Relaxed structures: AgPt on amorphous ZrO2

The learned potential PET-MAD made the oxide and the electrode by melting and quenching. DFT then relaxed the atoms toward forces of 0.1 eV/Å.

A periodic stack of oxide and electrode (Ag38O84Pt37Zr42), relaxed in r2SCAN:
201
Lattice="10.5 0 0 0 10.5 0 0 0 27.0308" pbc="T T T"
Zr 0.229 0.74 0.021
Zr 3.347 3.367 0.198
O 1.957 10.013 0.322
Zr 8.499 3.659 0.479
Zr 0.395 6.388 0.621
O 7.028 0.167 0.869
O 1.783 2.037 0.896
O 4.467 1.842 1.014
O 4.417 9.634 1.045
O 2.017 4.648 1.237
O 2.11 7.295 1.198
O 4.797 7.091 1.296
O 4.6 4.503 1.448
O 9.881 4.844 1.531
O 7.309 8.11 1.547
O 9.68 10.043 1.48
O 7.1 2.697 1.607
O 7.098 5.285 1.576
O 9.699 2.167 1.67
Zr 3.034 0.549 1.864
O 10.064 7.372 2.217
Zr 8.168 0.883 2.382
Zr 0.796 3.309 2.424
Zr 3.408 5.923 2.435
Zr 5.533 8.816 2.57
Zr 8.176 6.694 2.725
Zr 6.227 3.869 3.171
O 1.871 9.931 3.23
O 2.332 2.203 3.287
Zr 10.492 9.11 3.263
O 3.918 7.787 3.536
O 4.393 10.474 3.482
O 6.928 10.059 3.56
O 1.807 5.396 3.741
O 4.844 5.367 3.843
O 6.54 7.44 3.846
O 9.532 0.268 3.956
O 7.436 2.106 4.022
O 7.765 5.047 4.123
O 0.055 2.944 4.311
O 8.976 8.055 4.297
O 5.032 2.779 4.44
Zr 3.098 9.179 4.836
Zr 5.748 0.941 4.899
O 1.22 8.125 4.86
Zr 1.826 2.143 5.268
Zr 7.472 8.875 5.319
Zr 9.098 1.723 5.439
Zr 5.229 6.73 5.352
Zr 1.484 6.232 5.474
O 5.303 9.048 5.506
O 3.002 0.52 5.717
O 7.67 0.267 6.022
O 3.328 7.085 6.046
O 2.713 3.711 6.131
Zr 8.209 5.278 6.101
O 10.127 5.787 6.07
O 5.844 4.985 6.335
O 0.313 1.325 6.391
O 7.185 7.139 6.372
O 8.36 3.334 6.463
O 5.431 1.625 6.761
Zr 4.638 3.456 6.767
Ag 3.549 0.6 8.052
Ag 0.749 0.27 8.358
Ag 8.611 2.308 8.416
Ag 2.558 8.496 8.59
Ag 6.218 0.777 9.085
Ag 3.536 5.868 9.111
Pt 4.24 3.257 9.346
Ag 0.708 6.587 9.313
Ag 8.466 6.829 9.309
Ag 1.528 3.863 9.406
Ag 6.669 4.404 9.749
Ag 8.859 9.979 9.684
Ag 6.138 7.98 9.886
Pt 9.428 4.404 10.041
Pt 4.16 9.745 10.389
Pt 2.604 1.461 10.476
Pt 10.457 1.793 10.512
Pt 1.083 9.651 10.848
Pt 7.863 2.069 10.925
Pt 2.702 7.492 11.22
Pt 5.055 5.956 11.386
Ag 5.161 1.741 11.59
Ag 9.515 7.968 11.603
Ag 6.907 10.034 11.616
Ag 3.117 3.928 11.878
Ag 0.748 5.599 11.86
Ag 7.826 5.773 12.059
Pt 9.511 3.426 12.499
Pt 4.92 8.35 12.601
Ag 9.602 0.071 12.745
Pt 1.319 1.897 12.776
Pt 3.068 10.322 12.752
Ag 5.714 3.952 13.18
Pt 1.236 8.35 13.322
Pt 7.482 1.836 13.527
Ag 3.338 6.134 13.58
Ag 7.719 8.543 13.792
Pt 5.575 0.025 14.137
Pt 3.667 2.05 14.098
Pt 9.843 6.498 14.055
Ag 1.356 4.315 14.21
Ag 6.072 6.447 14.272
Pt 8.227 4.42 14.58
Pt 9.991 2.131 14.758
Pt 1.45 0.262 14.86
Pt 3.535 8.636 14.926
Ag 9.93 8.909 15.43
Pt 4.085 4.203 15.514
Pt 7.769 0.301 15.724
Pt 1.599 6.83 15.665
Pt 5.914 2.285 15.762
Pt 8.191 6.927 16.221
Pt 6.052 8.761 16.208
Ag 1.847 2.642 16.302
Pt 10.261 4.997 16.345
Ag 3.92 0.43 16.441
Pt 4.311 6.617 16.517
Pt 6.45 4.888 16.593
Pt 8.463 2.895 16.781
Pt 10.242 0.713 16.959
Pt 1.776 9.167 16.953
Ag 2.264 5.091 17.753
Pt 8.4 9.222 17.887
Ag 4.108 2.844 17.976
Ag 6.085 0.452 18.115
Ag 0.068 7.196 18.099
Ag 4.123 8.636 18.324
Ag 2.124 0.94 18.502
Ag 0.247 3.207 18.481
Ag 8.578 5.201 18.512
Ag 6.665 7.308 18.52
Pt 4.91 5.37 18.828
Ag 6.656 3.186 18.852
Pt 8.68 1.317 18.996
Ag 0.176 9.709 19.298
O 3.477 7.854 20.457
O 3.047 0.734 20.568
O 0.616 6.991 20.576
Zr 7.792 9.467 20.682
O 5.779 10.197 20.786
O 9.178 4.651 20.908
O 7.868 1.094 21.004
O 2.661 4.697 20.957
O 5.688 5.376 20.974
O 0.658 2.978 21.13
O 7.549 7.55 21.061
Zr 2.683 2.55 21.259
Zr 9.163 2.59 21.446
Zr 3.919 9.525 21.427
Zr 0.668 5.221 21.522
Zr 3.963 6.223 21.629
Zr 7.551 5.681 21.687
O 9.596 9.49 21.783
O 4.599 2.63 22.033
Zr 0.648 8.182 22.238
Zr 6.18 1.319 22.268
O 7.402 3.292 22.348
O 2.168 9.577 22.636
O 4.882 7.871 22.664
O 9.852 6.471 22.785
O 2.139 6.734 22.803
O 7.237 10.103 23.016
O 4.633 0.027 23.202
O 9.65 1.594 23.232
O 2.422 2.023 23.257
O 1.186 4.417 23.354
O 4.057 4.995 23.505
O 7.307 5.779 23.661
Zr 9.168 10.061 23.897
Zr 4.128 3.042 24.09
O 6.027 2.161 24.192
O 10.475 8.551 24.156
Zr 5.824 8.802 24.205
O 9.324 4.108 24.255
Zr 2.776 0.089 24.39
Zr 7.405 3.794 24.448
Zr 0.463 2.819 24.457
Zr 2.374 5.691 24.56
O 7.939 8.335 24.61
Zr 9.158 6.587 24.714
O 0.976 0.781 25.08
O 3.657 8.912 25.113
O 2.449 3.709 25.386
O 3.895 1.471 25.548
O 0.608 6.043 25.622
O 6.264 10.198 25.62
O 9.122 10.396 25.929
O 5.169 3.863 25.976
O 7.637 2.479 26.074
O 7.731 5.142 26.122
O 3.643 6.223 26.136
O 6.008 7.609 26.055
O 10.247 2.752 26.341
Zr 5.923 1.433 26.523
O 9.28 7.425 26.697
Zr 7.799 8.981 26.755
Zr 5.742 5.761 26.937
Zr 3.491 8.209 27.006

A periodic stack of oxide and electrode (Ag38O84Pt37Zr42), relaxed in r2SCAN:
201
Lattice="10.5 0 0 0 10.5 0 0 0 27.2363" pbc="T T T"
O 10.237 8.667 0.011
Zr 6.367 8.676 0.219
Zr 3.828 0.246 0.449
Zr 7.69 2.054 0.534
Zr 3.434 3.647 0.642
O 0.093 5.528 0.74
O 6.868 0.174 1.003
O 7.071 4.017 1.11
O 1.568 2.877 1.241
O 5.62 6.866 1.203
Zr 9.613 7.108 1.231
O 4.613 9.16 1.444
O 2.005 10.489 1.431
O 9.481 2.995 1.478
O 4.403 1.84 1.796
O 7.843 8.434 1.766
O 2.062 7.734 1.866
O 10.117 0.304 2.03
O 3.699 5.08 2.076
Zr 3.951 7.432 2.381
O 8.531 5.885 2.608
Zr 8.162 10.191 2.605
O 7.512 1.856 2.715
Zr 0.528 2.168 2.804
Zr 7.99 3.914 2.973
Zr 1.314 9.209 3.024
O 10.043 8.031 3.173
Zr 5.458 1.486 3.581
O 3.251 8.929 3.791
O 6.412 10.2 3.809
O 2.193 3.133 3.895
O 5.868 3.58 3.858
O 9.796 3.351 4.009
Zr 3.627 4.677 4.062
O 4.899 6.528 4.149
O 1.146 0.634 4.154
O 2.317 6.068 4.444
Zr 8.723 6.867 4.354
O 8.941 10.325 4.562
O 3.885 0.986 4.839
O 7.867 4.899 4.872
O 7.336 7.939 5.37
O 1.146 8.775 5.444
O 10.107 6.126 5.55
O 6.506 1.623 5.608
Zr 2.405 2.321 5.743
Zr 3.264 9.629 5.682
O 4.09 3.574 5.803
Zr 7.202 10.21 5.772
Zr 0.041 0.06 5.931
Zr 6.398 3.712 5.919
Zr 5.42 7.229 5.927
Zr 9.876 3.977 5.991
O 0.247 2.101 6.173
Zr 1.533 6.551 6.199
O 5.295 9.363 6.318
O 1.458 4.382 6.359
O 3.402 7.573 6.468
O 2.13 0.437 6.737
O 5.828 5.504 6.793
O 8.164 3.445 6.934
O 8.836 10.265 7.049
Ag 10.05 8.699 8.395
Ag 8.47 1.774 8.531
Ag 2.381 4.232 8.661
Ag 5.035 10.003 8.74
Pt 0.212 6.058 8.803
Ag 5.164 4.851 8.893
Ag 8.02 5.007 9.05
Ag 2.927 7.036 9.009
Ag 6.196 7.466 9.147
Ag 2.125 9.954 9.185
Ag 5.946 2.086 9.485
Pt 10.291 3.488 9.626
Ag 7.666 9.854 9.795
Ag 10.208 0.429 10.212
Pt 1.799 2.094 10.321
Pt 8.775 7.293 10.41
Pt 0.896 7.944 10.701
Pt 3.962 0.729 10.943
Pt 3.975 3.422 10.903
Ag 4.062 8.605 11.021
Ag 1.399 5.185 11.146
Pt 8.174 1.935 11.305
Pt 4.241 5.991 11.302
Pt 6.457 4.4 11.424
Pt 9.115 4.628 11.629
Pt 6.564 7.197 11.764
Pt 9.345 9.198 12.174
Ag 6.396 9.877 12.183
Ag 1.578 10.219 12.223
Pt 5.696 1.977 12.398
Ag 0.182 2.301 12.596
Pt 10.15 6.808 12.9
Pt 2.441 7.412 12.9
Pt 2.969 2.05 13.082
Pt 2.948 4.732 13.23
Pt 7.661 5.747 13.589
Pt 7.829 3.061 13.683
Ag 3.924 9.804 13.684
Pt 8.583 0.472 13.786
Ag 4.986 6.595 13.949
Pt 9.982 4.457 14.228
Ag 5.283 3.782 14.398
Ag 7.101 8.507 14.482
Ag 0.678 8.87 14.551
Pt 6.143 0.872 14.784
Pt 1.439 6.076 15.03
Pt 1.781 3.394 15.109
Ag 0.419 1.058 15.187
Pt 3.647 1.471 15.54
Ag 9.154 6.96 15.59
Pt 3.199 7.897 15.639
Pt 8.231 1.95 16.012
Ag 7.459 4.812 16.191
Ag 3.795 4.986 16.338
Pt 5.066 9.597 16.347
Ag 9.057 9.667 16.263
Pt 5.672 7.052 16.551
Pt 10.106 3.582 16.741
Ag 5.712 2.91 17.043
Ag 1.958 9.967 16.955
Pt 0.835 7.478 17.17
Pt 1.849 2.232 17.521
Pt 1.418 4.992 17.907
Pt 7.031 0.48 17.981
Pt 9.907 1.166 18.005
Pt 4.205 0.963 18.064
Ag 7.557 8.168 18.095
Ag 9.179 5.869 18.201
Ag 3.455 6.958 18.282
Ag 8.046 3.21 18.577
Ag 6.062 5.38 18.649
Ag 3.71 3.674 18.92
Ag 10.083 9.111 18.895
Ag 5.091 9.072 19.061
Ag 1.807 0.37 19.528
O 2.223 6.996 20.176
Zr 7.583 0.289 20.538
Zr 0.774 5.655 20.586
O 5.182 4.054 20.743
O 7.958 2.446 20.809
O 0.865 3.662 20.826
O 7.664 8.825 20.81
O 3.446 9.566 20.824
O 9.606 6.613 20.898
O 9.73 0.42 21.256
O 5.873 0.667 21.469
Zr 9.909 2.561 21.531
O 3.225 2.293 21.622
Zr 3.106 7.776 21.75
Zr 6.796 3.786 21.922
Zr 4.012 0.555 22.121
Zr 3.535 4.214 22.073
Zr 8.218 7.426 22.142
O 4.447 6.381 22.153
O 9.095 4.162 22.395
O 7.057 5.704 22.442
O 1.906 5.638 22.457
O 1.568 8.574 22.831
Zr 0.159 10.188 22.92
O 9.39 8.695 23.192
O 5.132 4.14 23.33
O 10.177 1.782 23.431
O 6.549 8.09 23.394
O 4.185 9.21 23.434
O 2.104 0.393 23.494
O 7.619 0.299 23.669
O 7.342 2.915 23.78
O 4.667 1.32 24.045
O 2.72 3.647 24.032
Zr 5.563 6.432 23.967
O 8.798 6.584 24.17
Zr 8.659 4.61 24.34
Zr 6.065 9.821 24.427
O 3.465 6.881 24.58
Zr 1.849 5.551 24.703
Zr 2.534 8.76 24.673
Zr 8.71 1.361 24.91
Zr 2.406 1.833 24.863
Zr 5.52 2.968 25.034
O 10.258 10.133 25.009
O 0.074 4.706 25.061
O 6.739 4.992 25.119
O 0.987 7.431 25.147
Zr 9.349 8.157 25.306
O 7.599 9.18 25.782
O 5.748 7.227 25.908
O 6.734 1.707 25.988
O 0.847 1.935 26.085
O 8.806 3.29 26.061
O 5.029 9.858 26.226
O 2.348 10.188 26.151
O 3.744 2.022 26.43
O 2.204 4.542 26.527
O 4.953 4.242 26.643
O 9.088 0.873 26.904
O 8.266 6.763 26.937
Zr 0.172 3.803 27.043
Zr 6.491 5.614 27.103
Zr 0.438 0.068 27.16

A periodic stack of oxide and electrode (Ag38O84Pt37Zr42), relaxed in r2SCAN:
201
Lattice="10.5 0 0 0 10.5 0 0 0 27.0809" pbc="T T T"
O 9.51 4.373 0.035
Zr 8.638 9.444 0.046
O 4.425 3.205 0.092
Zr 6.813 6.374 0.11
Zr 3.729 8.87 0.086
O 4.981 10.399 0.061
Zr 8.386 2.585 0.322
Zr 2.492 5.66 0.252
O 1.07 1.021 0.557
O 6.458 1.837 0.862
Zr 2.551 2.417 0.86
O 4.906 6.139 0.911
O 8.868 0.727 1.047
O 7.166 4.456 1.05
O 8.498 6.798 1.213
O 2.655 7.509 1.251
O 7.01 9.104 1.254
O 0.732 5.972 1.742
Zr 5.474 3.693 1.841
O 3.812 1.204 1.95
O 2.927 4.271 1.867
O 9.861 9.074 1.856
Zr 5.752 0.237 2.149
Zr 9.429 5.138 2.114
O 4.543 8.941 2.209
Zr 10.465 0.679 2.293
O 9.283 2.897 2.28
O 1.486 2.148 2.809
Zr 4.544 7 2.816
Zr 8.041 8.272 2.838
Zr 1.044 7.747 2.855
O 6.581 6.904 2.991
O 1.535 9.857 3.015
O 5.896 2.237 3.199
O 7.326 10.229 3.424
O 5.113 4.764 3.551
O 2.662 6.495 3.633
O 9.692 7.095 3.592
Zr 2.837 0.841 3.747
O 8.044 4.684 3.826
Zr 2.182 4.311 3.894
O 0.195 4.41 3.877
O 9.799 0.937 4.288
O 4.652 0.11 4.414
Zr 9.164 3.036 4.43
O 3.379 2.764 4.456
Zr 6.829 5.968 4.949
O 4.844 7.088 4.934
O 7.824 8.249 4.932
Zr 5.417 2.943 5.072
O 1.137 7.82 5.095
O 7.496 2.034 5.331
Zr 7.766 10.476 5.356
O 2.259 0.449 5.727
Zr 2.963 7.008 5.736
Zr 9.621 7.602 5.701
O 2.526 5.068 5.815
O 10.44 2.703 6.025
O 6.113 4.523 6.09
O 8.516 6.079 6.15
O 9.524 9.708 6.218
Zr 0.383 0.769 6.263
Zr 4.418 10.381 6.402
O 4.772 1.861 6.657
O 6.379 10.019 6.687
O 3.524 8.602 6.907
Ag 2.12 4.197 7.889
Ag 7.542 3.83 8.122
Pt 10.19 2.556 8.175
Ag 7.71 1.12 8.6
Ag 4.685 3.064 8.578
Ag 10.004 7.697 8.711
Ag 2.054 9.021 8.692
Ag 7.157 8.719 8.917
Ag 2.206 1.317 8.989
Ag 4.36 7.424 9.238
Ag 10.123 10.419 9.236
Ag 9.646 5.112 9.447
Pt 1.768 6.339 9.586
Ag 5.272 0.285 9.707
Ag 6.64 5.869 9.774
Pt 1.328 3.592 10.394
Pt 4.007 4.881 10.506
Pt 9.258 2.469 10.584
Ag 6.523 2.646 10.716
Pt 3.774 2.189 11.074
Ag 8.54 7.617 11.109
Pt 0.703 8.563 11.064
Ag 3.23 9.88 11.24
Ag 7.913 10.459 11.24
Pt 5.767 8.576 11.315
Ag 0.79 0.822 11.595
Pt 3.082 7.093 11.799
Ag 8.15 4.694 11.926
Ag 0.312 6.003 11.946
Pt 5.622 6.089 12.351
Pt 2.686 4.009 12.644
Pt 0.087 3.294 12.715
Ag 5.424 0.522 12.846
Ag 5.472 3.397 13.171
Ag 8.152 1.933 13.296
Ag 9.72 9.582 13.34
Ag 2.688 1.28 13.536
Ag 7.361 8.015 13.54
Ag 1.922 8.917 13.49
Pt 4.639 8.229 13.756
Pt 2.11 6.04 14.162
Pt 7.331 5.324 14.439
Pt 10.006 5.282 14.44
Pt 4.717 5.683 14.781
Pt 0.544 2.416 15.105
Pt 2.886 3.642 15.202
Pt 6.371 10.124 15.275
Pt 4.808 1.828 15.393
Pt 3.651 9.982 15.444
Pt 0.5 7.642 15.475
Pt 0.931 10.325 15.624
Pt 8.905 0.569 15.687
Pt 8.631 3.32 15.784
Pt 8.607 8.507 15.814
Pt 3.147 7.46 16.219
Pt 6.101 3.971 16.357
Ag 5.99 7.611 16.424
Ag 1.127 5.243 16.772
Ag 8.65 5.99 16.811
Pt 2.429 1.608 17.041
Pt 6.884 1.459 17.147
Pt 3.918 5.11 17.292
Pt 0.06 2.812 17.665
Pt 2.319 9.404 17.799
Ag 5.01 9.993 17.93
Ag 10.33 7.96 18.101
Pt 4.679 2.6 18.167
Ag 7.792 9.478 18.153
Ag 10.444 0.222 18.336
Pt 8.126 3.489 18.31
Ag 6.402 5.748 18.453
Ag 2.33 6.816 18.876
Ag 2.224 3.656 19.039
Ag 10.162 5.282 19.074
Pt 2.958 0.883 19.498
Zr 6.699 1.454 19.951
O 8.3 0.217 20.197
O 7.971 3.019 20.331
O 5.654 6.628 20.444
O 3.148 4.809 20.922
Zr 5.069 4.772 21.084
O 5.396 2.73 21.153
O 1.654 7.147 21.17
O 0.647 10.18 21.21
O 8.014 8.166 21.346
O 5.807 10.493 21.264
Zr 5.911 8.38 21.379
O 0.558 3.27 21.523
O 3.102 0.293 21.672
O 9.79 5.495 21.668
Zr 1.383 5.226 21.811
Zr 9.221 9.896 21.773
Zr 9.005 3.475 21.969
Zr 2.071 8.862 22.119
Zr 1.343 1.469 22.333
O 4.124 8.231 22.325
O 7.373 5.016 22.361
Zr 4.735 1.357 22.56
O 9.637 1.374 22.623
Zr 8.588 6.748 22.727
O 3.074 2.562 22.779
O 10.197 8.233 22.896
O 7.178 2.327 22.974
O 4.849 5.171 23.081
O 6.409 7.656 23.315
O 7.976 10.001 23.476
O 1.425 10.238 23.713
O 1.518 4.838 23.765
O 2.286 7.582 23.855
O 9 3.767 24.059
Zr 6.596 4.096 24.073
Zr 4.206 6.863 24.061
O 5.24 0.297 24.292
Zr 8.374 1.4 24.35
O 1.139 2.315 24.311
O 4.912 2.889 24.408
O 9.573 6.384 24.515
Zr 2.911 3.464 24.686
Zr 6.506 9.2 24.742
Zr 0.546 7.924 24.842
Zr 10.424 4.618 25.328
O 6.644 5.526 25.433
O 3.507 5.5 25.486
Zr 1.121 0.65 25.575
O 7.157 2.712 25.624
O 4.828 8.05 25.607
O 10.12 9.522 25.721
O 7.422 0.182 25.89
O 3.034 1.606 25.923
O 9.679 1.817 25.87
O 7.586 8.024 26.006
Zr 5.35 1.62 26.108
O 0.97 6.395 26.14
O 2.156 9.314 26.154
O 1.676 3.856 26.505

A periodic stack of oxide and electrode (Ag38O84Pt37Zr42), relaxed in r2SCAN:
201
Lattice="10.5 0 0 0 10.5 0 0 0 27.1809" pbc="T T T"
O 4.499 2.654 0.067
Zr 3.83 7.48 0.282
Zr 8.881 9.083 0.301
O 2.585 0.627 0.5
Zr 9.835 4.173 0.556
Zr 6.89 5.796 0.557
O 4.904 9.248 0.605
O 8.499 2.435 0.716
O 1.115 2.896 0.724
O 2.095 8.303 0.993
O 0.003 0.081 1.123
O 7.431 7.814 1.128
Zr 6.438 2.436 1.156
O 0.68 5.434 1.163
O 5.109 6.383 1.401
O 3.08 4.331 1.634
O 9.953 7.993 1.601
O 7.906 10.307 1.764
O 6.183 4.282 1.92
O 8.436 5.421 1.944
O 5.254 1.025 1.987
Zr 1.971 10.007 2.126
Zr 6.039 9.549 2.342
Zr 1.169 6.902 2.401
Zr 9.343 1.327 2.487
O 9.91 3.345 2.655
Zr 1.579 3.352 2.833
O 3.296 7.045 2.861
Zr 4.274 5.159 3.04
Zr 8.504 7.386 3.026
O 7.445 2.224 3.14
O 1.145 1.217 3.155
O 3.85 9.78 3.237
O 3.572 2.984 3.635
Zr 7.693 4.249 3.558
O 6.476 8.006 3.584
O 1.782 5.187 3.654
O 1.465 8.824 3.719
O 10.335 6.841 3.882
Zr 4.39 1.226 4.195
O 6.263 0.039 4.273
O 5.824 4.586 4.292
O 8.79 8.811 4.434
O 9.364 1.082 4.488
O 8.071 5.987 4.559
Zr 3.348 8.054 4.657
O 1.053 3.138 5.071
O 3.816 5.814 5.083
Zr 0.887 1.101 5.252
O 2.861 0.728 5.386
Zr 7.462 1.466 5.375
O 8.065 3.578 5.541
O 5.48 2.263 5.586
Zr 10.333 8.002 5.637
Zr 6.945 8.726 5.576
Zr 1.73 5.066 5.694
O 4.883 8.594 5.843
O 1.89 7.343 5.917
Zr 4.999 4.314 6.175
O 0.341 9.874 6.242
O 10.399 5.77 6.387
Zr 8.362 5.458 6.542
O 7.506 10.343 6.535
O 8.479 7.607 6.666
O 3.058 4.035 6.8
O 6.33 5.75 6.822
Pt 7.948 2.844 7.707
Ag 9.55 0.463 7.844
Ag 4.361 9.687 7.832
Ag 3.207 1.87 7.856
Ag 2.639 7.178 8.158
Ag 5.737 7.221 8.654
Pt 5.834 4.342 8.785
Ag 1.621 9.703 8.788
Ag 8.323 8.507 8.942
Ag 1.897 4.515 9.062
Ag 9.724 4.243 9.216
Pt 5.944 1.636 9.265
Ag 0.822 1.888 9.512
Ag 0.071 6.992 9.516
Pt 8.512 1.796 9.972
Pt 6.068 9.605 10.028
Pt 3.635 0.528 10.19
Pt 4.056 3.155 10.247
Ag 7.85 5.972 10.202
Pt 3.97 5.786 10.251
Pt 3.623 8.375 10.388
Pt 10.018 9.984 10.508
Ag 6.847 3.638 11.41
Pt 1.537 5.838 11.538
Pt 5.848 7.165 11.584
Pt 1.296 8.476 11.627
Pt 1.889 3.253 11.729
Pt 6.744 0.975 11.9
Pt 7.871 9.004 11.905
Pt 1.594 0.666 11.951
Ag 9.646 4.126 11.967
Pt 9.499 6.98 12.193
Pt 9.341 1.211 12.351
Pt 4.794 9.586 12.443
Pt 4.151 1.659 12.535
Ag 4.523 4.602 12.622
Ag 3.556 7.156 13.187
Ag 7.312 5.463 13.483
Pt 0.578 2.454 13.902
Ag 10.352 9.722 13.892
Pt 2.088 4.723 14.004
Pt 0.967 7.199 13.994
Pt 8.459 2.755 14.229
Pt 5.83 2.914 14.249
Ag 6.137 7.918 14.207
Ag 2.579 9.68 14.203
Pt 7.632 10.456 14.157
Ag 9.847 5.051 14.693
Pt 4.994 0.321 14.801
Pt 3.155 2.403 14.787
Ag 8.775 7.688 15.061
Ag 4.737 5.436 15.309
Ag 1.211 0.874 16.046
Pt 2.108 6.221 16.135
Ag 4.089 8.138 16.121
Pt 7.33 4.204 16.198
Pt 6.981 1.571 16.299
Pt 9.171 10.431 16.337
Pt 6.62 9.423 16.449
Ag 1.186 3.708 16.491
Ag 0.676 8.519 16.468
Pt 4.805 3.077 16.752
Ag 6.7 6.702 16.878
Ag 9.362 2.559 17.285
Ag 9.534 5.597 17.336
Ag 2.779 9.861 17.839
Pt 3.331 4.828 18.022
Ag 8.749 8.242 17.963
Pt 5.059 0.788 18.138
Ag 2.604 2.103 18.18
Ag 2.047 7.224 18.53
Ag 0.161 0.076 18.56
Ag 5.384 8.581 18.617
Ag 7.744 0.396 18.744
Ag 5.564 3.392 19.249
O 0.628 4.797 20.42
O 4.347 9.325 20.538
Zr 2.583 4.53 20.629
O 2.015 7.556 20.689
O 0.074 9.919 20.683
O 2.88 2.602 20.828
O 7.954 5.602 20.801
Zr 3.599 0.765 20.879
O 4.176 5.777 21.031
O 5.981 7.591 21.063
O 7.798 0.358 21.251
O 8.769 2.785 21.416
O 5.988 3.743 21.525
Zr 9.536 4.772 21.528
Zr 3.792 7.673 21.633
Zr 6.256 9.538 21.599
Zr 6.25 5.739 21.775
Zr 9.811 0.847 21.876
O 5.327 0.94 21.896
Zr 0.626 8.338 21.907
Zr 6.997 2.187 22.228
O 2.484 10.25 22.238
O 9.98 6.822 22.561
O 0.599 2.106 22.696
O 2.183 4.732 22.929
O 4.795 8.945 23.099
O 7.339 8.785 23.17
O 10.224 9.733 23.151
O 2.247 7.772 23.272
O 9.568 4.382 23.546
O 4.756 6.298 23.464
O 8.334 1.093 23.731
O 7.209 6.029 23.785
Zr 0.919 3.515 24.012
O 6.802 3.026 24.113
Zr 2.907 9.695 24.168
Zr 2.854 6.096 24.5
Zr 5.934 7.914 24.548
Zr 8.689 9.622 24.452
Zr 9.523 6.179 24.669
Zr 5.892 4.687 24.862
O 4.244 0.364 25.005
O 3.96 4.334 25.031
O 0.881 5.504 25.054
O 1.404 10.281 25.313
O 3.818 8.053 25.4
O 1.981 2.555 25.482
O 9.586 8.09 25.527
Zr 8.021 2.134 25.619
O 9.957 2.888 25.815
O 7.152 8.967 25.759
O 9.185 0.317 26.113
O 5.841 6.433 26.062
O 8.802 5.524 26.464
Zr 0.742 1.155 26.551
O 6.536 1.189 26.628
O 6.791 3.93 26.555
O 2.926 5.895 26.596
Zr 4.503 0.61 26.898
Zr 2.929 3.793 26.885
